Relaxed structures from a DFT study of TiF2 adsorbed on Si/Ti-terminated Ti5Si3(0001)

They can include metastable forms and reference structures, such as a clean host or a free molecule. Learned potentials proposed many of the starting structures, and made any amorphous part.

A slab (F2Si36Ti55, net moment 2 μB), relaxed in rev-vdW-DF2 with the first 48 atoms held:
93
Lattice="12.894 0 0 -6.447 11.1665 0 0 0 25" pbc="T T F"
Si 6.447 0.807 6
Si 2.525 1.458 6
Si 10.369 1.458 6
Ti 0 1.858 6
Ti 4.838 2.793 6
Ti 8.056 2.793 6
Si 0 4.529 6
Si 3.922 5.18 6
Si 8.972 5.18 6
Ti 6.447 5.58 6
Ti -1.609 6.515 6
Ti 1.609 6.515 6
Si 6.447 8.251 6
Si -2.525 8.902 6
Si 2.525 8.902 6
Ti 0 9.303 6
Ti -4.838 10.237 6
Ti 4.838 10.237 6
Ti 4.298 0 7.276
Ti 8.596 0 7.276
Ti -2.149 3.722 7.276
Ti 2.149 3.722 7.276
Ti -4.298 7.444 7.276
Ti 4.298 7.444 7.276
Ti 1.609 0.929 8.552
Ti 11.285 0.929 8.552
Ti 6.447 1.864 8.552
Si 3.922 2.264 8.552
Si 8.972 2.264 8.552
Si 0 2.915 8.552
Ti 4.838 4.651 8.552
Ti 8.056 4.651 8.552
Ti 0 5.586 8.552
Si -2.525 5.987 8.552
Si 2.525 5.987 8.552
Si 6.447 6.637 8.552
Ti -1.609 8.373 8.552
Ti 1.609 8.373 8.552
Ti 6.447 9.308 8.552
Si -3.922 9.709 8.552
Si 3.922 9.709 8.552
Si 0 10.36 8.552
Ti 4.298 0 9.829
Ti 8.596 0 9.829
Ti -2.149 3.722 9.829
Ti 2.149 3.722 9.829
Ti -4.298 7.444 9.829
Ti 4.298 7.444 9.829
Ti -0.001 9.242 11.036
Si 2.549 1.479 11.086
Si 10.344 1.487 11.087
Ti -0.001 1.829 11.078
Ti 4.864 2.817 11.084
Ti 8.023 2.803 11.081
Si 0.003 4.492 11.092
Si 3.895 5.203 11.097
Si 8.998 5.193 11.092
Ti 6.448 5.559 11.069
Ti -1.59 6.521 11.067
Ti 1.58 6.515 11.073
Si 6.451 8.223 11.092
Si -2.557 8.912 11.081
Si 2.555 8.895 11.137
Ti -4.86 10.256 11.084
Ti 4.872 10.261 11.079
Si 6.434 0.764 11.169
Ti 2.164 11.142 12.429
Ti 4.239 0.006 12.52
Ti -2.128 3.726 12.528
Ti 2.163 3.728 12.542
Ti -4.293 7.447 12.538
Ti 4.31 7.457 12.545
Ti 8.012 4.622 13.444
Ti -1.604 8.317 13.434
Ti 1.632 0.928 13.475
Ti 11.285 0.956 13.484
Ti 4.859 4.646 13.465
Ti -0.003 5.605 13.458
Ti 6.473 9.299 13.467
Si -0.036 10.298 13.465
Si 9.002 2.264 13.614
Si 4.009 9.768 13.631
Ti 6.469 1.771 13.731
Si 3.964 2.281 13.68
Si 0.019 2.889 13.667
Si -2.514 5.979 13.661
Si 2.505 6.01 13.659
Si 6.456 6.606 13.669
Ti 1.669 8.424 13.714
Si -3.944 9.714 13.693
Ti 1.904 11.036 14.988
F 7.007 1.172 15.61
F 1.956 9.166 15.602

A slab (F2Si36Ti55, net moment 2.5 μB), relaxed in rev-vdW-DF2 with the first 48 atoms held:
93
Lattice="12.894 0 0 -6.447 11.1665 0 0 0 25" pbc="T T F"
Si 6.447 0.807 6
Si 2.525 1.458 6
Si 10.369 1.458 6
Ti 0 1.858 6
Ti 4.838 2.793 6
Ti 8.056 2.793 6
Si 0 4.529 6
Si 3.922 5.18 6
Si 8.972 5.18 6
Ti 6.447 5.58 6
Ti -1.609 6.515 6
Ti 1.609 6.515 6
Si 6.447 8.251 6
Si -2.525 8.902 6
Si 2.525 8.902 6
Ti 0 9.303 6
Ti -4.838 10.237 6
Ti 4.838 10.237 6
Ti 4.298 0 7.276
Ti 8.596 0 7.276
Ti -2.149 3.722 7.276
Ti 2.149 3.722 7.276
Ti -4.298 7.444 7.276
Ti 4.298 7.444 7.276
Ti 1.609 0.929 8.552
Ti 11.285 0.929 8.552
Ti 6.447 1.864 8.552
Si 3.922 2.264 8.552
Si 8.972 2.264 8.552
Si 0 2.915 8.552
Ti 4.838 4.651 8.552
Ti 8.056 4.651 8.552
Ti 0 5.586 8.552
Si -2.525 5.987 8.552
Si 2.525 5.987 8.552
Si 6.447 6.637 8.552
Ti -1.609 8.373 8.552
Ti 1.609 8.373 8.552
Ti 6.447 9.308 8.552
Si -3.922 9.709 8.552
Si 3.922 9.709 8.552
Si 0 10.36 8.552
Ti 4.298 0 9.829
Ti 8.596 0 9.829
Ti -2.149 3.722 9.829
Ti 2.149 3.722 9.829
Ti -4.298 7.444 9.829
Ti 4.298 7.444 9.829
Si 6.441 0.776 11.092
Si 2.551 1.474 11.091
Ti -0.004 1.831 11.088
Ti 4.857 2.813 11.082
Ti 8.019 2.813 11.072
Si 0.01 4.501 11.082
Si 3.885 5.203 11.096
Si 8.977 5.203 11.071
Ti 6.435 5.553 11.079
Ti -1.595 6.519 11.111
Ti 1.579 6.54 11.076
Si 6.454 8.213 11.1
Si -2.554 8.916 11.104
Si 2.558 8.925 11.099
Ti 0.001 9.27 11.084
Ti -4.858 10.25 11.065
Ti 4.877 10.245 11.074
Si 10.338 1.458 11.152
Ti 10.732 3.735 12.398
Ti 4.298 0.008 12.54
Ti 2.154 3.725 12.53
Ti -4.284 7.421 12.547
Ti 4.305 7.455 12.537
Ti 2.125 11.16 12.537
Ti 1.579 0.898 13.446
Ti 6.414 1.854 13.47
Ti 4.826 4.658 13.471
Ti 8.072 4.684 13.481
Ti 0.004 5.592 13.463
Ti -1.605 8.36 13.479
Ti 1.625 8.39 13.483
Ti 6.448 9.336 13.461
Si 8.896 2.312 13.591
Si 0.006 2.937 13.647
Si -3.942 9.715 13.649
Ti 11.214 0.984 13.723
Si 3.932 2.283 13.676
Si -2.489 5.973 13.731
Si 2.504 6.008 13.655
Si 6.444 6.618 13.664
Si 3.945 9.734 13.655
Si -0.015 10.32 13.684
Ti 10.736 3.57 15.111
F 10.924 1.633 15.585
F -2.248 4.43 16.691
